Relaxed point defects in CdIn2Te4 (I-4)

Each is one defect in a periodic cell, named by the atoms that it adds and removes. Nearby atoms may have rearranged, and its site needn't be the most stable one. Unless it was free, the lattice is the bulk crystal's, which may come from another functional.

One interstitial In atom (Cd8In17Te32, charge +2, atomic moments summing to 0.6 μB), relaxed in r2SCAN+rVV10:
57
Lattice="-12.5832 0 0 0 -12.5832 0 -6.2916 -6.2916 12.4744" pbc="T T T"
Te -1.46 -7.91 1.402
Te -4.769 -4.646 1.474
Te -10.762 -11.192 1.689
Te -4.507 -11.179 1.721
Te -8.068 -7.704 1.694
Te -10.749 -4.838 1.71
Te -1.727 -1.367 1.711
Te -8.053 -1.347 1.664
In -6.44 -9.582 2.988
In -12.382 -2.955 2.991
In -12.457 -9.523 3.164
In -3.078 -6.286 3.163
In -6.38 -2.995 3.181
Te -10.75 -13.868 4.525
Te -4.582 -13.906 4.497
Te -14.259 -11.179 4.496
Te -8.085 -11.239 4.522
Te -10.839 -7.665 4.481
Te -8.009 -4.85 4.483
Te -4.834 -7.967 4.715
Te -14.012 -4.518 4.742
Cd -9.419 -15.685 6.234
In -12.534 -12.566 6.238
Cd -9.415 -9.42 6.22
Cd -3.253 -15.546 6.338
In -6.309 -12.534 6.251
Cd -15.6 -9.531 6.315
In -12.474 -6.347 6.302
In -6.378 -6.177 6.303
Te -11.174 -10.816 7.949
Te -7.658 -8.023 7.941
Te -11.142 -4.549 7.95
Te -13.918 -14.286 7.959
Te -7.652 -14.297 7.967
Te -4.878 -10.843 7.959
Te -13.949 -7.995 7.985
Te -4.886 -4.539 7.977
In -15.695 -12.57 9.301
In -9.418 -12.554 9.29
In -9.407 -6.296 9.304
In -15.709 -6.264 9.356
Te -13.993 -17.099 10.727
Te -7.708 -17.138 10.7
Te -17.411 -14.304 10.69
Te -11.133 -14.305 10.677
Te -14.009 -10.811 10.696
Te -7.708 -10.796 10.681
Te -17.427 -8.007 10.73
Te -11.137 -7.997 10.715
In -9.524 -15.832 12.344
Cd -12.707 -12.692 12.325
Cd -18.687 -12.408 12.312
Cd -18.849 -18.839 12.436
Cd -12.554 -18.849 12.427
In -15.738 -15.72 12.426
In -15.684 -9.4 12.422
In -9.325 -9.306 12.369

Te in place of one Cd atom (Cd7In16Te33, charge +2), relaxed in r2SCAN+rVV10:
56
Lattice="-12.5832 0 0 0 -12.5832 0 -6.2916 -6.2916 12.4744" pbc="T T T"
In -9.408 -3.198 0.013
Te -12.543 -0.076 0.01
In -3.178 -9.39 0.056
Te -4.541 -11.164 1.722
Te -8.038 -7.715 1.726
Te -1.741 -7.681 1.716
Te -10.862 -4.857 1.733
Te -4.553 -4.912 1.749
Te -8.054 -1.42 1.696
Te -10.777 -11.063 1.817
Te -1.935 -1.465 1.862
In -6.273 -9.421 3.113
In -6.308 -3.155 3.082
In -12.653 -9.371 3.197
In -12.588 -3.169 3.18
Te -10.89 -13.968 4.512
Te -4.549 -14.005 4.463
Te -14.312 -11.167 4.546
Te -7.982 -11.168 4.509
Te -10.85 -7.697 4.528
Te -4.567 -7.689 4.521
Te -14.297 -4.916 4.544
Te -8.014 -4.87 4.501
Cd -15.717 -15.719 6.225
Cd -9.43 -15.707 6.208
In -6.257 -12.585 6.226
Cd -9.432 -9.457 6.237
In -6.3 -6.28 6.202
In -12.59 -12.581 6.253
Cd -15.731 -9.411 6.253
In -12.559 -6.293 6.257
Te -7.653 -8.032 7.937
Te -4.918 -4.545 7.924
Te -13.969 -14.322 7.965
Te -7.684 -14.318 7.962
Te -11.189 -10.854 7.955
Te -4.886 -10.856 7.978
Te -13.941 -8.033 7.975
Te -11.158 -4.548 7.962
In -15.687 -6.234 9.222
In -15.711 -12.596 9.339
In -9.433 -12.569 9.32
In -9.465 -6.365 9.261
Te -17.385 -8.142 10.567
Te -14.032 -17.149 10.749
Te -7.707 -17.144 10.74
Te -17.45 -14.309 10.747
Te -11.119 -14.342 10.725
Te -14.001 -10.86 10.75
Te -7.745 -10.828 10.765
Te -11.158 -8.018 10.755
In -15.693 -15.668 12.426
Cd -12.589 -18.866 12.469
Cd -12.566 -12.615 12.465
Cd -6.285 -12.563 12.454
In -9.515 -9.499 12.462

Te in place of one Cd atom (Cd7In16Te33, charge +1, atomic moments summing to 0.6 μB), relaxed in r2SCAN+rVV10:
56
Lattice="-12.5832 0 0 0 -12.5832 0 -6.2916 -6.2916 12.4744" pbc="T T T"
Cd -6.251 -6.339 0.001
Te -12.203 -0.422 0.361
Te -4.545 -11.148 1.691
Te -8.03 -7.7 1.723
Te -1.791 -7.7 1.672
Te -4.562 -4.879 1.744
Te -10.876 -4.835 1.708
Te -8.074 -1.426 1.662
Te -10.703 -10.993 1.9
Te -1.951 -1.476 1.869
In -6.28 -9.432 3.098
In -6.325 -3.133 3.08
In -12.669 -9.349 3.154
In -12.632 -3.18 3.168
Te -10.922 -13.977 4.501
Te -4.564 -13.988 4.46
Te -7.958 -11.185 4.524
Te -14.321 -11.144 4.531
Te -10.871 -7.686 4.516
Te -4.598 -7.686 4.521
Te -14.306 -4.949 4.547
Te -8.032 -4.849 4.502
Cd -9.445 -15.687 6.221
In -12.606 -12.566 6.24
Cd -9.426 -9.444 6.206
In -6.327 -6.273 6.209
Cd -3.143 -3.142 6.195
In -6.248 -12.588 6.25
Cd -3.155 -9.397 6.252
In -12.553 -6.289 6.266
Te -13.986 -14.319 7.941
Te -11.182 -10.847 7.93
Te -7.696 -8.007 7.937
Te -4.924 -4.533 7.913
Te -7.685 -14.31 7.97
Te -4.879 -10.854 7.982
Te -13.948 -8.024 7.975
Te -11.171 -4.538 7.959
In -15.707 -6.229 9.226
In -15.714 -12.6 9.343
In -9.44 -12.565 9.319
In -9.428 -6.273 9.328
Te -17.361 -8.165 10.533
Te -14.059 -17.128 10.749
Te -17.47 -14.295 10.748
Te -11.128 -14.328 10.719
Te -13.967 -10.902 10.741
Te -11.17 -7.991 10.729
Te -7.663 -17.203 10.783
Te -7.761 -10.811 10.761
In -9.425 -15.752 12.422
In -15.721 -15.651 12.437
In -15.693 -9.5 12.425
In -9.535 -9.462 12.445
Cd -12.598 -18.854 12.459
Cd -6.317 -12.555 12.462

Te in place of one In atom (Cd8In15Te33, charge +1), relaxed in r2SCAN+rVV10:
56
Lattice="-12.5832 0 0 0 -12.5832 0 -6.2916 -6.2916 12.4744" pbc="T T T"
In -3.171 -9.457 0
Te -10.771 -11.226 1.722
Te -4.557 -11.169 1.714
Te -8.015 -7.727 1.683
Te -10.821 -4.852 1.705
Te -4.533 -4.885 1.736
Te -1.746 -1.454 1.673
Te -8.038 -1.426 1.735
Te -1.725 -7.735 1.799
In -6.293 -9.438 3.109
In -12.587 -3.149 3.092
In -6.283 -3.155 3.197
Te -12.544 -9.489 3.256
Te -10.914 -13.99 4.527
Te -4.546 -13.947 4.548
Te -14.582 -11.415 4.479
Te -7.997 -11.153 4.536
Te -4.604 -7.701 4.53
Te -10.633 -7.414 4.485
Te -14.282 -4.871 4.526
Te -8.053 -4.909 4.551
In -12.686 -12.62 6.216
Cd -3.173 -9.476 6.22
Cd -9.418 -9.353 6.206
In -12.526 -6.248 6.225
Cd -15.707 -15.72 6.254
Cd -9.467 -15.712 6.256
In -6.29 -12.553 6.263
In -6.321 -6.318 6.264
Te -11.215 -10.846 7.842
Te -13.937 -8.043 7.877
Te -4.891 -4.58 7.935
Te -13.977 -14.33 8.025
Te -7.679 -14.309 7.951
Te -4.903 -10.847 7.998
Te -7.685 -8.026 8.021
Te -11.197 -4.543 8.004
In -9.46 -12.559 9.263
In -15.7 -6.314 9.27
In -15.747 -12.591 9.365
In -9.438 -6.274 9.363
Te -14.021 -17.17 10.748
Te -14.026 -10.834 10.734
Te -17.407 -8.009 10.743
Te -11.154 -8.033 10.733
Te -7.714 -17.108 10.77
Te -17.466 -14.345 10.767
Te -11.117 -14.277 10.772
Te -7.763 -10.883 10.767
In -15.699 -15.72 12.44
Cd -6.308 -6.316 12.437
Cd -18.845 -12.566 12.467
Cd -12.578 -12.537 12.456
In -9.475 -9.456 12.456
In -15.711 -9.42 12.464
Cd -12.587 -6.323 12.465

Cd in place of one Te atom (Cd9In16Te31, charge -2), relaxed in r2SCAN+rVV10:
56
Lattice="-12.5832 0 0 0 -12.5832 0 -6.2916 -6.2916 12.4744" pbc="T T T"
In -9.416 -9.505 0.007
In -3.239 -9.437 0.039
In -3.029 -3.241 0.018
Cd -12.552 -0.056 0.01
Cd -12.59 -6.254 0.069
Te -10.814 -11.21 1.747
Te -8.024 -7.758 1.712
Te -1.738 -7.765 1.734
Te -4.552 -4.901 1.724
Te -10.769 -4.803 1.72
Te -8.055 -1.461 1.688
Te -1.727 -1.454 1.747
Te -4.62 -11.207 1.76
In -12.604 -9.501 3.132
In -6.313 -3.18 3.081
In -6.361 -9.493 3.198
In -12.499 -3.077 3.205
Te -10.866 -7.647 4.364
Te -4.65 -13.984 4.479
Te -14.293 -11.264 4.46
Te -14.263 -4.88 4.504
Te -8.029 -4.877 4.525
Te -4.613 -7.727 4.55
Te -8.102 -11.089 4.726
Te -10.99 -13.904 4.76
Cd -3.101 -9.529 6.148
In -12.535 -6.334 6.172
In -6.289 -6.237 6.243
Cd -3.213 -3.157 6.166
Cd -9.393 -15.663 6.271
In -6.356 -12.655 6.285
Cd -9.583 -9.22 6.432
In -12.62 -12.318 6.684
Te -4.824 -10.945 7.928
Te -13.941 -8.065 7.899
Te -11.13 -4.661 7.936
Te -14.056 -14.495 7.955
Te -7.542 -7.997 7.998
Te -4.978 -4.473 7.964
Te -7.678 -14.326 8.065
Cd -11.53 -10.124 8.082
In -9.67 -12.284 8.965
In -15.748 -6.258 9.228
In -15.719 -12.738 9.307
In -9.378 -6.354 9.344
Te -14.009 -17.188 10.745
Te -11.071 -14.324 10.711
Te -13.966 -10.966 10.683
Te -17.398 -8.028 10.712
Te -7.779 -17.18 10.848
Te -7.671 -10.891 10.773
Te -11.079 -8.107 10.785
Te -17.447 -14.327 10.856
Cd -12.516 -12.704 12.441
In -15.686 -9.458 12.379
Cd -12.594 -6.33 12.454

Cd in place of one Te atom (Cd9In16Te31, charge +1, atomic moments summing to 0.6 μB), relaxed in r2SCAN+rVV10:
56
Lattice="-12.5832 0 0 0 -12.5832 0 -6.2916 -6.2916 12.4744" pbc="T T T"
Cd -6.217 -6.426 0.048
In -3.055 -3.209 0.043
Cd -12.548 -6.277 0.061
Te -4.496 -11.24 1.633
Te -10.807 -11.228 1.688
Te -8.036 -7.785 1.719
Te -1.756 -7.758 1.685
Te -4.514 -4.91 1.733
Te -10.792 -4.785 1.749
Te -8.005 -1.443 1.708
Te -1.741 -1.399 1.718
In -12.626 -9.537 3.019
In -6.25 -9.529 3.026
In -6.274 -3.192 3.104
In -12.524 -3.018 3.186
Te -10.971 -7.698 4.404
Te -4.624 -14 4.534
Te -14.288 -11.247 4.486
Te -7.993 -11.231 4.477
Te -4.601 -7.738 4.466
Te -14.253 -4.848 4.469
Te -8.009 -4.859 4.569
Te -10.923 -13.843 4.711
Cd -9.132 -9.123 5.873
Cd -3.176 -9.51 6.124
Cd -15.679 -15.704 6.199
In -12.579 -6.269 6.192
In -6.252 -6.298 6.212
Cd -9.403 -15.648 6.266
In -6.33 -12.625 6.283
In -12.553 -12.252 6.494
Te -13.963 -8.084 7.847
Te -13.955 -14.288 7.944
Te -4.871 -10.883 7.928
Te -11.166 -4.606 7.923
Te -4.811 -4.613 7.918
Te -7.646 -8.074 7.952
Te -7.845 -14.138 8.072
Cd -11.905 -10.431 8.713
In -15.798 -12.694 9.298
In -9.654 -12.286 9.33
In -15.675 -6.33 9.34
In -9.428 -6.327 9.276
Te -13.975 -17.16 10.709
Te -7.72 -17.197 10.691
Te -11.138 -14.341 10.706
Te -11.088 -8.159 10.696
Te -17.412 -8.059 10.69
Te -17.484 -14.355 10.794
Te -14.039 -11.016 10.792
Te -7.654 -10.836 10.791
In -15.721 -15.779 12.442
In -9.421 -15.746 12.396
Cd -12.6 -6.346 12.411
Cd -6.278 -6.326 12.427
In -15.718 -9.393 12.455

Cd in place of one Te atom (Cd9In16Te31, charge -1, atomic moments summing to 0.5 μB), loosely relaxed in r2SCAN+rVV10:
56
Lattice="-12.5832 0 0 0 -12.5832 0 -6.2916 -6.2916 12.4744" pbc="T T T"
In -9.418 -9.499 0.003
In -3.209 -9.437 0.005
In -3.041 -3.245 0.015
Cd -12.544 -6.273 0.105
Te -10.826 -11.209 1.733
Te -4.606 -11.216 1.698
Te -8.033 -7.761 1.722
Te -1.757 -7.745 1.725
Te -4.547 -4.906 1.727
Te -8.03 -1.446 1.694
Te -1.745 -1.443 1.729
Te -10.765 -4.801 1.776
In -12.635 -9.504 3.091
In -6.301 -3.185 3.094
In -6.341 -9.507 3.155
In -12.523 -3.055 3.198
Te -14.406 -11.232 4.386
Te -10.897 -7.732 4.445
Te -4.629 -14.008 4.512
Te -4.629 -7.726 4.531
Te -14.265 -4.867 4.506
Te -8.035 -4.852 4.559
Te -10.989 -13.863 4.734
Te -8.069 -11.161 4.656
Cd -3.137 -9.503 6.164
In -12.556 -6.311 6.189
In -6.307 -6.269 6.243
Cd -3.159 -3.146 6.215
Cd -9.407 -15.624 6.287
In -6.334 -12.664 6.297
Cd -9.522 -9.361 6.353
In -12.697 -12.218 6.47
Te -14.001 -14.34 7.934
Te -4.854 -10.914 7.936
Te -13.943 -8.077 7.896
Te -11.159 -4.624 7.934
Te -7.622 -8.022 7.995
Te -4.9 -4.561 7.962
Te -7.717 -14.27 8.09
Cd -11.519 -10.305 8.175
In -9.591 -12.254 9.163
In -15.738 -12.677 9.333
In -15.705 -6.3 9.302
In -9.417 -6.327 9.333
Te -13.988 -17.159 10.724
Te -11.081 -14.322 10.71
Te -13.966 -10.946 10.72
Te -11.083 -8.161 10.716
Te -17.399 -8.047 10.72
Te -7.763 -17.184 10.806
Te -17.444 -14.328 10.839
Te -7.588 -10.857 10.828
In -15.69 -9.452 12.425
Cd -12.592 -6.359 12.402
Cd -12.524 -12.706 12.46
Cd -18.855 -6.345 12.467

In in place of one Te atom (Cd8In17Te31, charge +3), relaxed in r2SCAN+rVV10:
56
Lattice="-12.5832 0 0 0 -12.5832 0 -6.2916 -6.2916 12.4744" pbc="T T T"
Cd -6.378 -12.55 0.012
In -3.132 -9.523 0.03
Cd -12.519 -6.286 0.028
Cd -6.219 -6.353 0.057
In -3.142 -3.203 0.054
Te -10.799 -11.204 1.702
Te -4.547 -11.235 1.725
Te -8.036 -7.732 1.709
Te -1.757 -7.717 1.68
Te -10.75 -4.857 1.701
Te -8.032 -1.433 1.747
Te -1.727 -1.422 1.675
Te -4.513 -4.912 1.768
In -12.564 -9.456 2.993
In -12.551 -3.144 3.042
In -6.298 -9.474 3.071
In -6.277 -3.17 3.123
Te -14.361 -11.092 4.446
Te -10.931 -7.666 4.436
Te -4.56 -13.996 4.504
Te -10.87 -13.949 4.517
Te -8.026 -11.211 4.514
Te -4.616 -7.701 4.473
Te -14.276 -4.854 4.465
Te -8.007 -4.892 4.52
In -12.893 -12.794 5.998
Cd -9.166 -9.133 5.959
In -6.256 -12.573 6.212
Cd -3.245 -9.432 6.199
In -6.274 -6.284 6.222
In -12.566 -6.225 6.176
Cd -9.478 -3.17 6.208
Cd -3.134 -3.166 6.208
Te -14.032 -7.962 7.844
Te -7.591 -14.415 7.875
Te -4.852 -4.591 7.94
Te -13.948 -14.332 8.014
Te -4.91 -10.859 7.961
Te -7.66 -8.031 7.994
Te -11.203 -4.567 7.954
In -11.937 -10.101 8.622
In -15.784 -12.619 9.311
In -9.42 -6.261 9.297
In -15.723 -6.254 9.398
In -8.996 -12.976 9.74
Te -13.999 -17.095 10.734
Te -7.718 -17.15 10.739
Te -11.137 -14.364 10.742
Te -7.687 -10.796 10.745
Te -17.417 -8.045 10.706
Te -17.456 -14.335 10.754
Te -14.009 -10.95 10.782
Te -11.113 -8.018 10.778
Cd -18.844 -6.304 12.435
In -15.737 -15.729 12.472
In -15.713 -9.371 12.461

In in place of one Te atom (Cd8In17Te31, charge +2, atomic moments summing to 0.5 μB), relaxed in r2SCAN+rVV10:
56
Lattice="-12.5832 0 0 0 -12.5832 0 -6.2916 -6.2916 12.4744" pbc="T T T"
Cd -6.193 -6.434 0.089
Cd -12.529 -6.281 0.054
In -3.081 -3.2 0.059
Te -4.486 -11.233 1.629
Te -10.806 -11.23 1.697
Te -8.035 -7.773 1.733
Te -1.755 -7.736 1.679
Te -10.754 -4.798 1.725
Te -7.995 -1.427 1.721
Te -1.733 -1.398 1.716
Te -4.511 -4.901 1.76
In -12.61 -9.51 2.994
In -6.234 -9.513 3.026
In -6.278 -3.185 3.128
In -12.524 -3.058 3.135
Te -14.371 -11.168 4.438
Te -10.964 -7.693 4.403
Te -4.605 -13.997 4.537
Te -7.974 -11.23 4.469
Te -4.603 -7.71 4.469
Te -14.243 -4.86 4.468
Te -8.027 -4.849 4.576
Te -10.915 -13.858 4.662
Cd -9.073 -9.088 5.831
Cd -3.207 -9.458 6.168
In -12.561 -6.266 6.193
In -6.263 -6.281 6.217
Cd -15.686 -3.149 6.189
Cd -9.431 -15.652 6.282
In -6.312 -12.612 6.276
In -12.744 -12.437 6.299
Te -4.879 -10.877 7.95
Te -13.959 -8.068 7.862
Te -11.177 -4.602 7.942
Te -4.818 -4.599 7.925
Te -13.951 -14.329 7.985
Te -7.638 -8.071 7.957
Te -7.82 -14.152 8.058
In -11.96 -10.501 8.678
In -15.817 -12.7 9.299
In -9.432 -6.336 9.273
In -9.548 -12.36 9.438
In -15.676 -6.298 9.352
Te -7.719 -17.207 10.683
Te -13.974 -17.134 10.72
Te -11.131 -14.344 10.726
Te -11.109 -8.166 10.695
Te -17.402 -8.048 10.684
Te -17.489 -14.368 10.792
Te -14.03 -11.045 10.804
Te -7.639 -10.799 10.809
In -9.39 -15.755 12.403
Cd -12.603 -6.33 12.415
Cd -6.273 -6.322 12.426
In -15.724 -15.769 12.462
In -15.709 -9.351 12.458

In in place of one Cd atom (Cd7In17Te32, charge -1), relaxed in r2SCAN+rVV10:
56
Lattice="-12.5832 0 0 0 -12.5832 0 -6.2916 -6.2916 12.4744" pbc="T T T"
In -9.498 -9.388 0.015
Cd -6.271 -6.41 0.011
In -3.259 -3.161 0.051
In -12.372 -0.538 0.227
Te -4.559 -11.127 1.709
Te -8.054 -7.712 1.733
Te -1.768 -7.681 1.68
Te -4.595 -4.941 1.742
Te -10.875 -4.758 1.653
Te -8.077 -1.417 1.651
Te -10.826 -11.033 1.804
Te -2.085 -1.501 1.961
In -6.331 -3.155 3.044
In -6.346 -9.468 3.13
In -12.591 -9.342 3.118
In -12.695 -3.149 3.105
Te -4.58 -14.019 4.419
Te -10.944 -13.987 4.482
Te -14.306 -11.09 4.522
Te -10.818 -7.667 4.498
Te -4.631 -7.697 4.516
Te -8.047 -4.822 4.529
Te -7.961 -11.251 4.56
Te -14.243 -4.965 4.577
Cd -9.451 -15.638 6.248
In -12.609 -12.549 6.214
Cd -9.41 -9.466 6.174
In -6.323 -6.253 6.219
Cd -3.148 -3.149 6.15
In -6.173 -12.649 6.302
Cd -15.719 -9.354 6.264
In -12.442 -6.273 6.283
Te -14.009 -14.291 7.911
Te -11.187 -10.838 7.921
Te -13.901 -7.982 7.944
Te -7.706 -7.998 7.925
Te -4.898 -4.527 7.911
Te -7.724 -14.309 8.031
Te -4.874 -10.794 7.988
Te -11.126 -4.52 8.021
In -15.665 -6.231 9.235
In -9.456 -12.553 9.338
In -15.712 -12.54 9.329
In -9.384 -6.266 9.397
Te -17.271 -8.202 10.352
Te -11.092 -14.354 10.748
Te -17.451 -14.262 10.733
Te -11.169 -7.998 10.749
Te -14.064 -17.08 10.769
Te -13.935 -10.923 10.77
Te -7.793 -10.778 10.78
Te -7.595 -17.353 10.944
In -15.709 -9.415 12.336
In -9.356 -15.782 12.441
Cd -6.31 -12.533 12.443
Cd -12.599 -18.831 12.454

In in place of one Cd atom (Cd15In33Te64, charge +1), relaxed in r2SCAN+rVV10:
112
Lattice="0 -12.5832 -12.4744 -12.5832 0 -12.4744 12.5832 0 -12.4744" pbc="T T T"
Te -1.715 -11.187 -32.89
Cd 3.147 -9.436 -31.176
Te -4.894 -10.864 -29.457
Te 1.4 -10.855 -29.452
Te -1.39 -8.019 -29.461
Te -7.725 -10.858 -26.663
Te -1.438 -10.85 -26.666
Te 4.853 -10.846 -26.669
Te -4.855 -8.027 -26.661
Te 1.437 -8.032 -26.663
Te -1.422 -4.563 -26.673
Cd 6.279 -12.579 -24.951
Cd 0.001 -12.581 -24.95
In -3.139 -9.436 -24.948
In 3.147 -9.442 -24.946
In 9.405 -9.414 -24.91
Cd -0.001 -6.305 -24.948
In 3.183 -3.175 -24.909
Te -4.539 -11.158 -23.232
Te 1.752 -11.161 -23.228
Te 8.035 -11.167 -23.225
Te -10.856 -11.148 -23.246
Te -8.048 -7.714 -23.212
Te -1.752 -7.712 -23.218
Te 4.548 -7.718 -23.224
Te -4.53 -4.864 -23.222
Te 1.751 -4.883 -23.224
Te -1.728 -1.429 -23.238
In -6.283 -9.44 -21.845
In -0.001 -9.444 -21.849
In 6.284 -9.441 -21.83
In 12.545 -9.419 -21.796
In 0.039 -3.169 -21.799
Te -8.001 -11.162 -20.425
Te -1.715 -11.176 -20.436
Te 4.572 -11.182 -20.428
Te -10.87 -7.707 -20.429
Te -4.585 -7.699 -20.432
Te 1.702 -7.708 -20.428
Te 7.997 -7.707 -20.425
Te -8.001 -4.89 -20.431
Te -1.714 -4.878 -20.427
Te 4.579 -4.882 -20.424
Te -4.586 -1.427 -20.428
Te 1.713 -1.401 -20.417
In 6.293 -12.576 -18.714
Cd -3.147 -9.438 -18.725
Cd 3.149 -9.435 -18.716
Cd 9.434 -9.434 -18.704
In -6.289 -6.289 -18.712
In 0.01 -6.29 -18.707
In 6.293 -6.289 -18.709
In 12.578 -6.291 -18.705
Cd -3.143 -3.144 -18.701
Cd 3.152 -3.149 -18.704
In 0.002 0.001 -18.688
Te -4.894 -10.851 -16.985
Te 1.382 -10.856 -16.992
Te -7.679 -8.013 -16.991
Te -1.411 -8.01 -16.995
Te 4.894 -8.012 -16.993
Te -11.168 -4.569 -16.987
Te -4.897 -4.566 -16.984
Te 1.394 -4.562 -16.98
Te 7.694 -4.567 -16.985
Te -7.686 -1.732 -16.991
Te -1.395 -1.725 -16.981
Te 4.897 -1.716 -16.989
In 3.168 -12.552 -15.651
In -9.433 -6.305 -15.6
In -3.15 -6.286 -15.599
In 3.146 -6.291 -15.61
In 9.437 -6.3 -15.609
In -3.146 -0.005 -15.596
In 3.142 -0.005 -15.596
Te -1.452 -10.872 -14.169
Te -4.857 -8.042 -14.197
Te 1.426 -8.026 -14.192
Te -1.442 -4.557 -14.189
Te 4.85 -4.56 -14.19
Te -7.725 -4.548 -14.2
Te -11.128 -1.72 -14.169
Te -4.86 -1.745 -14.193
Te 1.429 -1.74 -14.189
Te 7.73 -1.727 -14.186
In 3.169 -9.403 -12.505
Cd -6.289 -6.293 -12.473
Cd 0.003 -6.279 -12.474
Cd 6.293 -6.29 -12.475
In 9.424 -3.178 -12.508
In -3.144 -3.138 -12.471
In 3.143 -3.142 -12.474
In -12.58 -0.002 -12.475
Cd -6.278 -0.004 -12.476
Te -4.543 -4.864 -10.755
Te 1.754 -4.867 -10.753
Te -1.746 -7.705 -10.746
Te -8.034 -1.417 -10.746
Te -1.747 -1.417 -10.746
Te 4.541 -1.42 -10.748
In -6.287 -3.151 -9.356
In 6.282 -3.151 -9.372
In 0 -3.148 -9.374
Te -1.706 -4.881 -7.951
Te -4.576 -1.408 -7.959
Te 1.713 -1.414 -7.965
Cd 3.15 -3.145 -6.251
In 0.003 0 -6.259
Cd -3.147 -3.148 -6.242
In -6.288 -0.007 -6.24
Te -1.374 -1.729 -4.526
In -3.162 -0.039 -3.18

Cd in place of one In atom (Cd17In31Te64, charge -1), relaxed in r2SCAN+rVV10:
112
Lattice="0 -12.5832 -12.4744 -12.5832 0 -12.4744 12.5832 0 -12.4744" pbc="T T T"
Te -1.729 -11.192 -32.915
In -6.278 -12.579 -31.184
In -0.054 -12.555 -31.201
In 6.286 -12.578 -31.182
Cd -3.116 -9.481 -31.203
Te -4.899 -10.856 -29.453
Te 1.391 -10.86 -29.475
Te -1.394 -8.008 -29.478
In 3.131 -12.577 -28.098
Te -1.445 -10.852 -26.668
Te 4.84 -10.856 -26.666
Te -7.727 -10.847 -26.676
Te -4.846 -8.02 -26.666
Te 1.437 -8.024 -26.667
Te -1.442 -4.563 -26.665
Cd 6.301 -12.576 -24.954
Cd 0.007 -6.287 -24.951
Cd -12.537 -12.553 -24.929
Cd -6.31 -12.582 -24.947
In -9.462 -9.488 -24.928
In -3.149 -9.442 -24.948
In 3.147 -9.429 -24.948
In -3.138 -3.14 -24.946
Te -10.81 -11.18 -23.213
Te -4.551 -11.158 -23.227
Te 1.743 -11.157 -23.233
Te 8.045 -11.146 -23.247
Te -8.047 -7.724 -23.241
Te -1.748 -7.714 -23.231
Te 4.549 -7.711 -23.226
Te -4.551 -4.864 -23.239
Te 1.747 -4.859 -23.226
Te -1.744 -1.416 -23.235
In -6.309 -9.438 -21.844
In -0.003 -9.438 -21.843
In 6.308 -9.435 -21.846
In -0.002 -3.134 -21.841
Te -8.005 -11.165 -20.412
Te -1.708 -11.169 -20.422
Te 4.596 -11.168 -20.43
Te -10.85 -7.677 -20.438
Te -4.596 -7.706 -20.428
Te 1.702 -7.707 -20.421
Te 8.006 -7.71 -20.414
Te -8.001 -4.883 -20.437
Te -1.711 -4.877 -20.43
Te 4.59 -4.874 -20.418
Te -4.581 -1.407 -20.439
Te 1.689 -1.411 -20.408
Cd -9.466 -9.391 -18.727
Cd -3.15 -9.43 -18.711
Cd 3.15 -9.444 -18.713
In -12.525 -6.313 -18.723
In -6.301 -6.289 -18.708
In -0.007 -6.287 -18.707
In 6.3 -6.294 -18.71
Cd -9.44 -3.159 -18.713
Cd -3.144 -3.132 -18.715
Cd 3.14 -3.139 -18.713
Te -4.892 -10.861 -16.987
Te 1.398 -10.857 -16.986
Te -7.687 -8.01 -16.98
Te -1.4 -8.013 -16.988
Te 4.889 -8.009 -16.993
Te -11.19 -4.557 -16.97
Te -4.897 -4.56 -16.996
Te 1.399 -4.573 -16.986
Te 7.687 -4.565 -16.984
Te -7.687 -1.723 -17.003
Te -1.399 -1.725 -16.98
Te 4.893 -1.722 -16.986
In -3.137 -12.571 -15.591
In -9.434 -6.282 -15.605
In -3.154 -6.288 -15.604
In 3.137 -6.302 -15.591
In 9.447 -6.298 -15.623
In -3.155 -0.009 -15.608
Te -1.44 -10.849 -14.176
Te -4.854 -8.028 -14.2
Te 1.443 -8.025 -14.174
Te -7.724 -4.556 -14.175
Te -1.442 -4.557 -14.198
Te 4.85 -4.557 -14.194
Te -11.142 -1.732 -14.195
Te -4.86 -1.737 -14.176
Te 1.44 -1.729 -14.189
Te 7.735 -1.735 -14.194
In -3.115 -9.384 -12.454
Cd -6.27 -6.291 -12.472
Cd -0.047 -6.319 -12.457
Cd 6.282 -6.299 -12.478
In -3.145 -3.155 -12.469
In -9.434 -3.13 -12.468
In 3.141 -3.148 -12.472
Cd -0.007 -0.002 -12.478
Te 1.741 -4.871 -10.766
Te 4.548 -1.422 -10.76
Te -1.773 -7.689 -10.735
Te -4.53 -4.872 -10.736
Te -8.052 -1.412 -10.732
Te -1.749 -1.424 -10.748
Cd 0.004 -9.434 -9.369
In -0.001 -3.158 -9.368
In -6.293 -3.145 -9.384
In 6.291 -3.145 -9.359
Te 1.706 -1.416 -7.955
Te -1.689 -4.883 -7.932
Te -4.591 -1.418 -7.942
Cd -3.138 -3.152 -6.237
In 0.008 0.001 -6.234
Te -1.4 -1.713 -4.514
In 3.153 -0.003 -3.129
